Relaxed structures: F-43m LiZnP(110) on Fm-3m CaO(100)

3 cells of LiZnP(110) on 6 of CaO(100), with [1-1-2] along [011]; the film is strained by +3.2% and −2.7% in the plane and +0.2% along its normal. The learned potential PET-MAD placed the film on the substrate, for up to three pairs of terminations. DFT then relaxed up to 6 Å on each side of the interface, with the rest of the substrate held and the rest of the film rigid, and the same atoms of each slab alone.

The interface (48 Ca, 33 Li, 48 O, 33 P and 33 Zn atoms), relaxed in r2SCAN+rVV10:
195
Lattice="6.7783 0 0 0 10.1675 0 0 0 53.76" pbc="T T F"
Ca 1.696 1.692 6.958
Ca 5.085 1.692 6.958
O -0.001 3.386 6.989
O 3.389 3.386 6.989
Ca 1.696 5.081 6.958
Ca 5.085 5.081 6.958
O -0.001 6.775 6.989
O 3.389 6.775 6.989
Ca 1.696 8.47 6.958
Ca 5.085 8.47 6.958
O -0.001 10.165 6.989
O 3.389 10.165 6.989
O 1.694 1.694 9.333
O 5.083 1.694 9.333
Ca 0.001 3.388 9.323
Ca 3.39 3.388 9.323
O 1.694 5.084 9.333
O 5.083 5.084 9.333
Ca 0.001 6.777 9.323
Ca 3.39 6.777 9.323
O 1.694 8.473 9.333
O 5.083 8.473 9.333
Ca 0.001 10.166 9.323
Ca 3.39 10.166 9.323
O 0 0 11.715
O 3.389 0 11.715
Ca 1.695 1.695 11.715
Ca 5.084 1.695 11.715
O 0 3.389 11.715
O 3.389 3.389 11.715
Ca 1.695 5.084 11.715
Ca 5.084 5.084 11.715
O 0 6.778 11.715
O 3.389 6.778 11.715
Ca 1.695 8.473 11.715
Ca 5.084 8.473 11.715
Ca 0 0 14.112
Ca 3.389 0 14.112
O 1.695 1.695 14.112
O 5.084 1.695 14.112
Ca 0 3.389 14.112
Ca 3.389 3.389 14.112
O 1.695 5.084 14.112
O 5.084 5.084 14.112
Ca 0 6.778 14.112
Ca 3.389 6.778 14.112
O 1.695 8.473 14.112
O 5.084 8.473 14.112
O 0 0 16.508
O 3.389 0 16.508
Ca 1.695 1.695 16.508
Ca 5.084 1.695 16.508
O 0 3.389 16.508
O 3.389 3.389 16.508
Ca 1.695 5.084 16.508
Ca 5.084 5.084 16.508
O 0 6.778 16.508
O 3.389 6.778 16.508
Ca 1.695 8.473 16.508
Ca 5.084 8.473 16.508
Ca 0 0 18.905
Ca 3.389 0 18.905
O 1.695 1.695 18.905
O 5.084 1.695 18.905
Ca 0 3.389 18.905
Ca 3.389 3.389 18.905
O 1.695 5.084 18.905
O 5.084 5.084 18.905
Ca 0 6.778 18.905
Ca 3.389 6.778 18.905
O 1.695 8.473 18.905
O 5.084 8.473 18.905
O 3.403 0.003 21.313
O 6.777 0.001 21.302
Ca 1.699 1.687 21.28
Ca 5.09 1.702 21.308
O 3.393 3.391 21.311
O 6.776 3.383 21.297
Ca 1.694 5.091 21.294
Ca 5.077 5.073 21.274
O 0.026 6.794 21.292
O 3.36 6.783 21.282
Ca 1.706 8.483 21.306
Ca 5.08 8.488 21.252
O 1.73 1.637 23.52
O 5.106 5.062 23.543
O 5.079 8.466 23.486
Ca 6.686 6.8 23.597
Ca 3.433 0 23.706
Ca 0.025 3.399 23.677
Ca 3.354 3.391 23.685
O 1.649 5.15 23.693
Ca 3.464 6.778 23.669
Ca 0.014 10.159 23.706
O 5.08 1.77 23.848
O 1.713 8.472 23.882
Li 1.608 5.215 25.556
Li 5.273 1.783 25.772
Li 1.778 8.326 25.809
P 1.391 2.999 26.497
P 5.963 9.736 26.518
P 3.568 6.406 26.574
Zn 1.139 0.742 26.98
Zn 3.396 4.093 27.037
Zn 5.573 7.485 26.951
Zn 4.875 0.477 28.487
P 4.887 3.013 28.462
Zn 0.359 3.931 28.451
P 0.31 6.435 28.464
Zn 2.568 7.298 28.541
P 2.615 9.806 28.47
Li 2.605 2.135 28.597
Li 4.848 5.534 28.604
Li 0.333 8.927 28.606
Zn 1.452 0.507 30.517
Li 5.937 2.171 30.523
P 1.43 3.061 30.533
Zn 3.698 3.887 30.532
Li 1.395 5.558 30.515
P 3.68 6.443 30.549
Zn 5.956 7.288 30.525
Li 3.677 8.953 30.528
P 5.954 9.836 30.546
Zn 4.831 0.511 32.542
Li 2.547 2.174 32.543
P 4.824 3.052 32.543
Zn 0.312 3.9 32.542
Li 4.807 5.563 32.543
P 0.305 6.441 32.543
Zn 2.572 7.289 32.542
Li 0.288 8.952 32.543
P 2.564 9.83 32.543
Zn 1.442 0.511 34.558
Li 5.937 2.174 34.559
P 1.435 3.052 34.559
Zn 3.702 3.9 34.558
Li 1.418 5.563 34.559
P 3.694 6.441 34.559
Zn 5.961 7.289 34.558
Li 3.677 8.952 34.559
P 5.953 9.83 34.559
Zn 4.831 0.511 36.573
Li 2.547 2.174 36.574
P 4.824 3.052 36.575
Zn 0.312 3.9 36.573
Li 4.807 5.563 36.574
P 0.305 6.441 36.575
Zn 2.572 7.289 36.573
Li 0.288 8.952 36.574
P 2.564 9.83 36.575
Zn 1.442 0.511 38.589
Li 5.937 2.174 38.59
P 1.435 3.052 38.591
Zn 3.702 3.9 38.589
Li 1.418 5.563 38.59
P 3.694 6.441 38.591
Zn 5.961 7.289 38.589
Li 3.677 8.952 38.59
P 5.953 9.83 38.591
Zn 4.831 0.511 40.605
Li 2.547 2.174 40.606
P 4.824 3.052 40.606
Zn 0.312 3.9 40.605
Li 4.807 5.563 40.606
P 0.305 6.441 40.606
Zn 2.572 7.289 40.605
Li 0.288 8.952 40.606
P 2.564 9.83 40.606
Zn 1.434 0.517 42.605
Li 5.933 2.171 42.611
P 1.428 3.056 42.596
Zn 3.693 3.906 42.605
Li 1.414 5.56 42.611
P 3.688 6.445 42.596
Zn 5.953 7.296 42.605
Li 3.673 8.949 42.611
P 5.947 9.834 42.596
Li 2.585 2.157 44.565
Li 4.845 5.546 44.565
Li 0.326 8.936 44.565
Zn 4.867 0.481 44.653
P 4.852 3.034 44.653
Zn 0.348 3.87 44.653
P 0.333 6.423 44.653
Zn 2.608 7.259 44.653
P 2.592 9.812 44.653
Zn 1.154 0.717 46.218
Zn 3.414 4.106 46.218
Zn 5.673 7.495 46.218
P 1.393 3.026 46.662
P 3.652 6.415 46.662
P 5.912 9.805 46.662
Li 5.826 2.178 46.842
Li 1.307 5.567 46.842
Li 3.566 8.956 46.842

The strained slab of F-43m LiZnP(110) alone (33 Li, 33 P and 33 Zn atoms), relaxed in r2SCAN+rVV10:
99
Lattice="6.7783 0 0 0 10.1675 0 0 0 33.6" pbc="T T F"
Li 5.808 2.189 6.49
Li 1.289 5.577 6.489
Li 3.548 8.967 6.49
P 1.391 3.038 6.695
P 3.651 6.427 6.695
P 5.91 9.816 6.695
Zn 1.143 0.729 7.169
Zn 3.402 4.118 7.169
Zn 5.662 7.507 7.169
Zn 4.863 0.493 8.703
P 4.845 3.05 8.723
Zn 0.344 3.883 8.703
P 0.327 6.439 8.723
Zn 2.603 7.272 8.703
P 2.586 9.828 8.723
Li 2.579 2.169 8.796
Li 4.839 5.559 8.796
Li 0.32 8.948 8.796
Zn 1.433 0.523 10.771
Li 5.926 2.176 10.758
P 1.426 3.064 10.772
Zn 3.693 3.913 10.771
Li 1.407 5.565 10.758
P 3.686 6.453 10.772
Zn 5.952 7.302 10.771
Li 3.666 8.954 10.758
P 5.945 9.842 10.772
Zn 4.829 0.52 12.771
Li 2.545 2.183 12.771
P 4.822 3.061 12.772
Zn 0.31 3.909 12.771
Li 4.805 5.572 12.771
P 0.303 6.45 12.772
Zn 2.57 7.298 12.771
Li 0.286 8.961 12.771
P 2.562 9.839 12.772
Zn 1.44 0.52 14.786
Li 5.935 2.183 14.787
P 1.432 3.061 14.788
Zn 3.7 3.909 14.786
Li 1.416 5.572 14.787
P 3.692 6.45 14.788
Zn 5.959 7.298 14.786
Li 3.675 8.961 14.787
P 5.951 9.839 14.788
Zn 4.829 0.52 16.802
Li 2.545 2.183 16.803
P 4.822 3.061 16.804
Zn 0.31 3.909 16.802
Li 4.805 5.572 16.803
P 0.303 6.45 16.804
Zn 2.57 7.298 16.802
Li 0.286 8.961 16.803
P 2.562 9.839 16.804
Zn 1.44 0.52 18.818
Li 5.935 2.183 18.819
P 1.432 3.061 18.819
Zn 3.7 3.909 18.818
Li 1.416 5.572 18.819
P 3.692 6.45 18.819
Zn 5.959 7.298 18.818
Li 3.675 8.961 18.819
P 5.951 9.839 18.819
Zn 4.829 0.52 20.833
Li 2.545 2.183 20.834
P 4.822 3.061 20.835
Zn 0.31 3.909 20.833
Li 4.805 5.572 20.834
P 0.303 6.45 20.835
Zn 2.57 7.298 20.833
Li 0.286 8.961 20.834
P 2.562 9.839 20.835
Zn 1.432 0.526 22.834
Li 5.931 2.18 22.84
P 1.426 3.065 22.825
Zn 3.691 3.915 22.834
Li 1.412 5.569 22.84
P 3.686 6.454 22.825
Zn 5.951 7.305 22.834
Li 3.671 8.958 22.84
P 5.945 9.843 22.825
Li 2.583 2.166 24.794
Li 4.843 5.555 24.794
Li 0.324 8.944 24.794
Zn 4.865 0.49 24.882
P 4.85 3.043 24.881
Zn 0.346 3.879 24.882
P 0.331 6.432 24.881
Zn 2.606 7.268 24.882
P 2.59 9.821 24.881
Zn 1.152 0.726 26.446
Zn 3.412 4.115 26.446
Zn 5.671 7.504 26.446
P 1.391 3.035 26.891
P 3.65 6.424 26.891
P 5.91 9.813 26.891
Li 5.824 2.186 27.071
Li 1.305 5.575 27.071
Li 3.564 8.965 27.071
